Relaxed structures: P63/mmc Ti(0001) on R3m InSe(0001)

13 cells of Ti(0001) on 7 of InSe(0001), with [2-750] along [41-50]; the film is strained by +0.7% and +0.7% in the plane and −0.4% along its normal. The learned potential PET-MAD placed the film on the substrate, for up to three pairs of terminations. DFT then relaxed up to 6 Å on each side of the interface, with the rest of the substrate held and the rest of the film rigid, and the same atoms of each slab alone.

The strained slab of P63/mmc Ti(0001) alone (Ti65), relaxed in r2SCAN+rVV10:
65
Lattice="-2.011 10.4495 0 -8.044 -6.9663 0 0 0 22.4" pbc="T T F"
Ti -7.715 -4.44 6.722
Ti -3.076 -2.304 6.72
Ti -6.014 -2.034 6.721
Ti -8.952 -1.765 6.718
Ti -1.376 0.111 6.722
Ti -4.31 0.378 6.723
Ti -7.253 0.651 6.724
Ti -2.608 2.788 6.722
Ti -5.549 3.053 6.72
Ti -8.49 3.323 6.72
Ti -3.848 5.468 6.728
Ti -6.789 5.737 6.724
Ti -2.145 7.882 6.72
Ti -7.867 -6.143 8.856
Ti -6.163 -3.733 8.86
Ti -4.463 -1.321 8.857
Ti -7.403 -1.055 8.856
Ti -2.761 1.091 8.861
Ti -5.7 1.357 8.859
Ti -8.643 1.626 8.859
Ti -1.061 3.504 8.86
Ti -4.001 3.768 8.859
Ti -6.939 4.034 8.856
Ti -2.297 6.181 8.858
Ti -5.236 6.448 8.861
Ti -3.536 8.86 8.857
Ti -7.715 -4.457 11.204
Ti -3.074 -2.314 11.204
Ti -6.014 -2.046 11.204
Ti -8.953 -1.778 11.204
Ti -1.373 0.098 11.204
Ti -4.312 0.366 11.204
Ti -7.251 0.633 11.204
Ti -2.61 2.777 11.204
Ti -5.55 3.045 11.204
Ti -8.489 3.313 11.204
Ti -3.848 5.456 11.204
Ti -6.787 5.724 11.204
Ti -2.146 7.868 11.204
Ti -7.87 -6.155 13.554
Ti -6.169 -3.743 13.554
Ti -4.467 -1.332 13.554
Ti -7.406 -1.064 13.554
Ti -2.766 1.079 13.554
Ti -5.705 1.347 13.554
Ti -8.644 1.615 13.554
Ti -1.064 3.491 13.554
Ti -4.003 3.759 13.554
Ti -6.942 4.027 13.554
Ti -2.301 6.17 13.554
Ti -5.241 6.438 13.554
Ti -3.539 8.849 13.554
Ti -7.726 -4.456 15.714
Ti -3.086 -2.312 15.714
Ti -6.025 -2.044 15.714
Ti -8.964 -1.776 15.714
Ti -1.384 0.099 15.714
Ti -4.323 0.367 15.714
Ti -7.262 0.635 15.714
Ti -2.621 2.779 15.714
Ti -5.561 3.047 15.714
Ti -8.5 3.315 15.714
Ti -3.859 5.458 15.714
Ti -6.798 5.726 15.714
Ti -2.157 7.87 15.714
